Relaxed structures from a DFT study of one Pb atom on free-standing monolayer 1H-WS2 with one S vacancy in the upper face

They can include metastable forms and reference structures, such as a clean host or a free molecule. Learned potentials proposed many of the starting structures, and made any amorphous part.

A slab (PbS53W27), relaxed in r2SCAN+rVV10:
81
Lattice="14.2655 8.2362 0 -14.2655 8.2362 0 0 0 17" pbc="T T F"
S -0.001 0.022 6.494
S -4.759 2.769 6.535
S -1.591 2.774 6.506
S 1.589 2.774 6.506
S 4.756 2.769 6.535
S -9.509 5.511 6.533
S -6.34 5.513 6.539
S -3.174 5.513 6.536
S -0.001 5.516 6.533
S 3.171 5.513 6.537
S 6.338 5.513 6.539
S 9.507 5.511 6.533
S -11.088 8.259 6.506
S -7.925 8.26 6.536
S -4.756 8.258 6.542
S -1.587 8.259 6.539
S 1.585 8.259 6.539
S 4.754 8.258 6.542
S 7.923 8.26 6.536
S 11.086 8.259 6.506
S -6.341 11.002 6.539
S -3.17 11.001 6.537
S -0.001 11.001 6.535
S 3.168 11.001 6.536
S 6.339 11.002 6.539
S -1.589 13.741 6.506
S 1.587 13.741 6.506
W -1.572 0.929 8.041
W 1.571 0.929 8.042
W -0.001 14.68 8.042
W -6.342 3.683 8.101
W -3.168 3.678 8.092
W -0.001 3.669 8.08
W 3.166 3.678 8.093
W 6.34 3.683 8.102
W -11.108 6.435 8.079
W -7.928 6.429 8.099
W -4.756 6.427 8.104
W -1.587 6.426 8.099
W 1.584 6.426 8.099
W 4.753 6.426 8.104
W 7.926 6.429 8.099
W 11.106 6.435 8.08
W -9.517 9.173 8.092
W -6.343 9.173 8.104
W -3.17 9.174 8.104
W -0.001 9.173 8.102
W 3.168 9.174 8.104
W 6.341 9.173 8.104
W 9.515 9.173 8.092
W -4.754 11.919 8.099
W -1.583 11.924 8.093
W 1.581 11.924 8.092
W 4.752 11.919 8.099
S -1.564 2.734 9.641
S 1.562 2.734 9.641
S -11.136 8.255 9.641
S 11.134 8.256 9.641
S -1.568 13.785 9.641
S 1.567 13.784 9.641
S -4.751 2.764 9.658
S 4.749 2.764 9.658
S -9.523 5.519 9.652
S -6.344 5.513 9.665
S -3.167 5.505 9.662
S -0.001 5.499 9.653
S 3.165 5.505 9.662
S 6.342 5.513 9.665
S 9.521 5.52 9.653
S -7.936 8.258 9.662
S -4.756 8.258 9.667
S -1.585 8.256 9.665
S 1.583 8.256 9.665
S 4.754 8.258 9.667
S 7.933 8.258 9.662
S -6.34 11.006 9.665
S -3.166 11.011 9.662
S -0.001 11.009 9.658
S 3.164 11.011 9.662
S 6.338 11.006 9.665
Pb -0.001 0.022 10.506

A slab (PbS53W27), relaxed in r2SCAN+rVV10:
81
Lattice="14.2655 8.2362 0 -14.2655 8.2362 0 0 0 17" pbc="T T F"
Pb -0.693 15.053 5.741
S 1.615 2.755 8.041
S -1.604 13.698 8.037
S -0.003 16.457 7.985
S -4.752 2.742 8.128
S -1.594 2.728 8.067
S -9.498 5.486 8.114
S -6.334 5.482 8.135
S -3.169 5.477 8.122
S 0.007 5.499 8.093
S 3.187 5.492 8.113
S 6.346 5.491 8.126
S 9.505 5.491 8.103
S -11.087 8.245 8.065
S -7.92 8.23 8.12
S -4.756 8.221 8.129
S -1.583 8.226 8.114
S 1.602 8.232 8.117
S 4.771 8.235 8.134
S 7.936 8.24 8.127
S 11.11 8.259 8.077
S -9.496 10.98 8.111
S -6.337 10.973 8.121
S -3.174 10.959 8.105
S 0.018 10.958 8.096
S 3.187 10.972 8.118
S 6.352 10.977 8.136
S 1.611 13.698 8.05
W -0.009 14.648 9.544
W -1.494 0.892 9.595
W 1.519 0.931 9.559
W 0.014 3.637 9.621
W 11.125 6.421 9.632
W -1.57 11.886 9.643
W 3.145 14.653 9.636
W -3.149 3.637 9.676
W 3.168 3.647 9.659
W -6.33 3.655 9.699
W -7.926 6.405 9.687
W -4.746 6.393 9.695
W -1.576 6.393 9.673
W 1.593 6.396 9.671
W 4.762 6.4 9.691
W 7.939 6.406 9.683
W -9.523 9.149 9.663
W -6.341 9.145 9.689
W -3.165 9.143 9.68
W 0.008 9.143 9.671
W 3.178 9.15 9.689
W 6.355 9.148 9.699
W 9.538 9.148 9.679
W -7.92 11.893 9.683
W -4.742 11.896 9.67
W 1.585 11.901 9.656
W 4.757 11.898 9.686
S -1.508 2.67 11.201
S 1.542 2.676 11.19
S -9.544 5.511 11.228
S -3.146 5.466 11.246
S 0.01 5.453 11.215
S 3.165 5.467 11.239
S 6.353 5.486 11.25
S -7.948 8.237 11.246
S -1.575 8.225 11.238
S 1.587 8.225 11.24
S 11.213 8.232 11.195
S -11.205 8.253 11.174
S -9.522 10.97 11.233
S -6.328 10.984 11.243
S -3.147 10.992 11.228
S 0.003 10.99 11.223
S 3.159 10.996 11.242
S -4.713 13.738 11.22
S -1.537 13.778 11.174
S 1.528 13.795 11.18
S -4.726 2.73 11.251
S -6.339 5.489 11.258
S -4.749 8.232 11.251
S 4.761 8.232 11.257
S 7.96 8.23 11.253
S 6.343 10.984 11.259

A slab (PbS53W27), relaxed in r2SCAN+rVV10:
81
Lattice="14.2655 8.2362 0 -14.2655 8.2362 0 0 0 17" pbc="T T F"
Pb -0.738 15.003 5.757
S -1.621 2.774 8.021
S -11.094 8.253 8.043
S 11.042 8.256 8.028
S 14.228 8.256 7.959
S 1.584 13.71 8.041
S 1.587 2.727 8.056
S -4.781 2.76 8.09
S 4.749 2.752 8.103
S -9.5 5.486 8.084
S -6.345 5.501 8.105
S -3.185 5.507 8.095
S -0.007 5.499 8.086
S 3.161 5.486 8.107
S 6.324 5.494 8.114
S 9.495 5.501 8.091
S -7.93 8.248 8.103
S -4.764 8.247 8.112
S -1.592 8.243 8.105
S 1.58 8.236 8.112
S 4.741 8.234 8.12
S 7.899 8.243 8.102
S -6.349 10.99 8.111
S -3.178 10.986 8.097
S 0.003 10.976 8.095
S 3.162 10.978 8.107
S 6.328 10.981 8.109
S -1.583 13.748 8.058
W -1.593 0.921 9.522
W -0.02 3.63 9.608
W -3.176 3.66 9.638
W 11.097 6.459 9.619
W -12.738 9.068 9.563
W 9.504 9.163 9.643
W -1.574 11.907 9.638
W 3.153 14.649 9.614
W 0.086 14.722 9.565
W 3.147 3.64 9.654
W -6.352 3.668 9.665
W 6.328 3.664 9.674
W -7.935 6.415 9.661
W -4.761 6.413 9.67
W -1.593 6.404 9.658
W 1.572 6.398 9.666
W 4.739 6.401 9.68
W 7.919 6.414 9.665
W -9.534 9.152 9.653
W -6.351 9.16 9.674
W -3.174 9.165 9.669
W -0.006 9.157 9.668
W 3.157 9.155 9.679
W 6.329 9.155 9.677
W -4.753 11.913 9.661
W 1.574 11.919 9.656
W 4.744 11.904 9.665
S -1.519 13.83 11.138
S 1.518 2.637 11.162
S -4.752 2.748 11.214
S -1.563 2.673 11.162
S 4.727 2.737 11.226
S -0.014 5.448 11.203
S -9.539 5.512 11.208
S -6.351 5.499 11.23
S -3.169 5.477 11.221
S 3.143 5.464 11.232
S 6.336 5.494 11.237
S 9.538 5.522 11.207
S -11.192 8.223 11.18
S -7.954 8.243 11.228
S -4.76 8.246 11.234
S -1.591 8.236 11.228
S 1.569 8.231 11.235
S 4.742 8.236 11.243
S 7.936 8.244 11.229
S 11.169 8.267 11.171
S -6.34 10.996 11.232
S -3.155 11.015 11.221
S -0.011 11.007 11.221
S 3.151 11.004 11.231
S 6.329 10.992 11.233
S 1.562 13.814 11.201

A slab (PbS53W27), relaxed in r2SCAN+rVV10:
81
Lattice="14.2655 8.2362 0 -14.2655 8.2362 0 0 0 17" pbc="T T F"
Pb -0.865 1.308 5.74
S 0.005 0.014 7.986
S -1.584 2.781 8.037
S 1.603 13.7 8.035
S 1.614 2.731 8.077
S -4.765 2.75 8.099
S 4.767 2.753 8.13
S -9.49 5.491 8.096
S -6.334 5.503 8.116
S -3.171 5.515 8.104
S 0.02 5.508 8.1
S 3.187 5.489 8.127
S 6.35 5.493 8.137
S -1.578 8.247 8.118
S 1.602 8.24 8.122
S 4.768 8.232 8.134
S 7.931 8.237 8.12
S 11.085 8.242 8.058
S -11.096 8.263 8.073
S -7.924 8.251 8.123
S -4.753 8.253 8.129
S -6.335 10.99 8.135
S -3.163 10.987 8.117
S 0.009 10.977 8.105
S 3.185 10.974 8.111
S 6.348 10.979 8.118
S -4.747 13.73 8.115
S -1.573 13.719 8.056
W 0.059 14.682 9.546
W -1.539 0.942 9.554
W 0.015 3.642 9.63
W -3.167 3.663 9.645
W -11.11 6.414 9.622
W -12.746 9.109 9.6
W -3.126 14.665 9.637
W 3.169 3.648 9.681
W -6.332 3.668 9.674
W 6.347 3.664 9.7
W -7.925 6.414 9.675
W -4.748 6.415 9.681
W -1.575 6.406 9.667
W 1.596 6.405 9.68
W 4.764 6.404 9.7
W 7.945 6.413 9.688
W -9.527 9.154 9.678
W -6.34 9.159 9.695
W -3.159 9.163 9.686
W 0.012 9.157 9.678
W 3.181 9.157 9.689
W 6.356 9.155 9.69
W 9.536 9.159 9.66
W -4.739 11.907 9.686
W -1.564 11.915 9.657
W 1.594 11.912 9.655
W 4.761 11.903 9.671
S -4.729 2.749 11.226
S -1.542 2.697 11.182
S 1.534 2.665 11.2
S -9.534 5.511 11.216
S -6.337 5.497 11.24
S -3.155 5.478 11.228
S 0.006 5.463 11.218
S -11.19 8.222 11.197
S -7.944 8.238 11.247
S -1.572 8.235 11.24
S 1.592 8.238 11.247
S 7.964 8.247 11.245
S 11.21 8.263 11.18
S -3.14 11.008 11.242
S 0.013 11.005 11.228
S 3.169 11.006 11.237
S 6.348 10.995 11.242
S -4.701 13.754 11.229
S -1.497 13.815 11.171
S 1.56 13.802 11.186
S 4.744 2.738 11.253
S 3.165 5.476 11.253
S 6.359 5.497 11.26
S -4.746 8.243 11.25
S 4.767 8.243 11.257
S -6.325 10.991 11.258
